Relaxed structures: In0.25Ga0.75As0.125Sb0.875/In0.25Al0.75As0.375Sb0.625 on GaSb(001)

Each layer is strained to the substrate's lattice, and an alloy is one quasirandom cell.

A superlattice of the two layers (Al19As14Ga18In11Sb34), relaxed in r2SCAN:
96
Lattice="8.6394 0 0 0 8.6394 0 0 0 36.6971" pbc="T T T"
In 8.622 4.357 0.602
Ga 4.332 4.425 0.697
In 8.609 8.611 0.738
Ga 4.341 8.572 0.851
Sb 2.222 4.323 2.287
Sb 6.415 4.361 2.318
Sb 2.204 0.006 2.401
Sb 6.429 8.619 2.477
Ga 2.115 2.2 3.906
Ga 6.541 2.232 3.908
Ga 2.181 6.448 3.859
Ga 6.454 6.425 3.953
As 0.007 2.284 5.306
Sb 4.328 2.186 5.413
Sb 0.029 6.372 5.391
Sb 4.284 6.442 5.474
Ga 4.33 0.018 6.921
In 8.617 0.125 6.861
Ga 0.066 4.204 6.936
Ga 4.226 4.28 7.013
As 2.153 4.2 8.385
Sb 2.246 0.1 8.483
Sb 6.458 4.293 8.475
Sb 6.381 0.009 8.563
Ga 2.222 2.281 9.967
In 2.201 6.347 9.958
Ga 6.417 2.184 10.072
Ga 6.408 6.442 10.055
Sb 0.028 2.196 11.438
Sb 8.56 6.44 11.533
Sb 4.294 2.214 11.666
Sb 4.368 6.432 11.774
In 0.023 0.026 13.164
Ga 4.311 0.05 13.232
In 8.622 4.285 13.267
Ga 4.331 4.269 13.35
Sb 6.429 0.055 14.829
Sb 2.224 0.021 14.863
Sb 2.213 4.291 14.944
Sb 6.422 4.263 14.965
Ga 6.456 6.525 16.335
Ga 2.191 6.509 16.394
Ga 2.087 2.119 16.496
Ga 6.553 2.105 16.519
Sb 4.35 6.531 17.929
Sb 8.62 6.515 17.858
As 0.006 2.093 17.953
Sb 4.314 2.099 17.984
Al 8.622 4.232 19.27
Al 4.347 4.33 19.39
Al 8.635 0.045 19.465
Al 4.336 8.619 19.59
Sb 2.137 4.414 20.823
As 2.144 8.545 20.838
As 6.509 0.005 20.906
Sb 6.513 4.309 20.904
Al 6.498 6.588 22.349
Al 6.542 2.049 22.351
In 2.132 2.076 22.354
Al 2.156 6.588 22.374
As 8.63 6.523 23.643
As 8.548 2.133 23.758
As 4.348 6.523 23.76
Sb 4.421 2.143 23.979
In 8.598 4.359 25.198
Al 4.357 4.51 25.302
Al 4.355 8.47 25.338
In 8.601 8.613 25.255
Sb 2.206 4.459 26.87
Sb 2.211 8.506 26.881
Sb 6.431 4.375 26.985
Sb 6.426 8.588 26.99
Al 6.461 2.148 28.483
In 2.192 2.155 28.453
Al 2.055 6.494 28.586
Al 6.59 6.495 28.594
Sb 4.332 6.507 30.035
As 8.633 6.518 30.031
Sb 8.571 2.135 30.109
Sb 4.402 2.116 30.152
Al 8.613 4.468 31.455
Al 4.354 4.35 31.557
Al 8.625 8.5 31.599
Al 4.346 8.585 31.703
As 2.148 8.496 32.949
Sb 2.143 4.445 32.993
As 6.504 8.576 33.046
Sb 6.506 4.367 33.093
In 2.081 2.047 34.436
Al 6.569 2.028 34.435
Al 2.194 6.603 34.56
Al 6.459 6.6 34.583
As 0.01 6.545 35.8
As 8.534 2.107 35.89
Sb 4.409 2.118 36.013
As 4.324 6.56 36.005
